Relaxed structures from a DFT study of gaseous c-C5F8; name: octafluorocyclopentene

They can include metastable forms and fragments. An ion may have rearranged or come apart. Learned potentials proposed many of the starting structures.

The neutral form of the molecule with SMILES FC1=C(F)C(F)(F)C(F)(F)C1(F)F (5 C and 8 F atoms, singlet), relaxed in ωB97X-D3(BJ):
13
pbc="F F F"
F -0.022 2.596 -0.664
C 0.081 1.316 -0.359
C 1.202 0.601 -0.246
F 2.44 1.026 -0.417
C 0.93 -0.847 0.065
F 1.72 -1.32 1.051
F 1.113 -1.634 -1.023
C -0.58 -0.834 0.482
F -0.664 -0.756 1.824
F -1.235 -1.925 0.063
C -1.155 0.482 -0.142
F -1.786 0.215 -1.311
F -2.044 1.08 0.677

The cation of the molecule with SMILES FC1=C(F)C(F)(F)C(F)(F)C1(F)F (5 C and 8 F atoms, charge +1, doublet), relaxed in ωB97X-D3(BJ):
13
pbc="F F F"
F 1.784 1.93 -0.329
C 0.967 0.972 -0.213
C 1.326 -0.397 -0.098
F 2.511 -0.84 -0.093
C 0.065 -1.277 0.002
F 0.23 -2.263 0.869
F -0.189 -1.748 -1.228
C -1.03 -0.234 0.437
F -2.242 -0.583 0.051
F -0.951 -0.103 1.771
C -0.566 1.13 -0.198
F -0.934 2.191 0.501
F -0.97 1.222 -1.473

The anion of the molecule with SMILES FC1=C(F)C(F)(F)C(F)(F)C1(F)F (5 C and 8 F atoms, charge -1, doublet), relaxed in ωB97X-D3(BJ):
13
pbc="F F F"
F -0.076 2.554 -0.937
C 0.087 1.388 -0.19
C 1.203 0.548 -0.422
F 2.497 1.01 -0.246
C 0.938 -0.827 0.025
F 1.724 -1.249 1.074
F 1.137 -1.812 -0.941
C -0.566 -0.807 0.447
F -0.665 -0.858 1.802
F -1.268 -1.865 -0.033
C -1.117 0.551 -0.074
F -1.789 0.338 -1.269
F -2.105 1.031 0.764

The neutral form of the molecule with SMILES F[C]1C(F)=C(F)C(F)(F)C1(F)F (5 C and 7 F atoms, doublet), relaxed in ωB97X-D3(BJ):
12
pbc="F F F"
F 0.974 2.33 0.66
C 0.397 1.208 0.279
C -0.833 1.087 -0.34
F -1.61 2.103 -0.656
C -1.14 -0.238 -0.581
F -2.23 -0.696 -1.164
C -0.04 -1.137 -0.116
F 0.514 -1.835 -1.133
F -0.459 -2.035 0.801
C 1.014 -0.134 0.511
F 1.196 -0.391 1.826
F 2.218 -0.261 -0.088

The cation of the molecule with SMILES F[C]1C(F)=C(F)C(F)(F)C1(F)F (5 C and 7 F atoms, charge +1, singlet), relaxed in ωB97X-D3(BJ):
12
pbc="F F F"
F 0.964 2.257 0.626
C 0.389 1.189 0.274
C -0.851 1.117 -0.341
F -1.614 2.119 -0.648
C -1.126 -0.223 -0.567
F -2.181 -0.668 -1.102
C -0.009 -1.169 -0.112
F 0.489 -1.802 -1.17
F -0.483 -2.033 0.775
C 1.037 -0.179 0.521
F 1.169 -0.371 1.831
F 2.216 -0.237 -0.086

The anion of the molecule with SMILES F[C]1C(F)=C(F)C(F)(F)C1(F)F (5 C and 7 F atoms, charge -1, singlet), relaxed in ωB97X-D3(BJ):
12
pbc="F F F"
F 0.973 2.311 0.715
C 0.541 1.213 -0.015
C -0.801 1.052 -0.322
F -1.59 2.091 -0.639
C -1.274 -0.249 -0.278
F -2.208 -0.698 -1.2
C -0.075 -1.099 -0.095
F 0.379 -1.623 -1.288
F -0.223 -2.203 0.714
C 0.998 -0.112 0.464
F 1.007 -0.195 1.841
F 2.272 -0.488 0.104
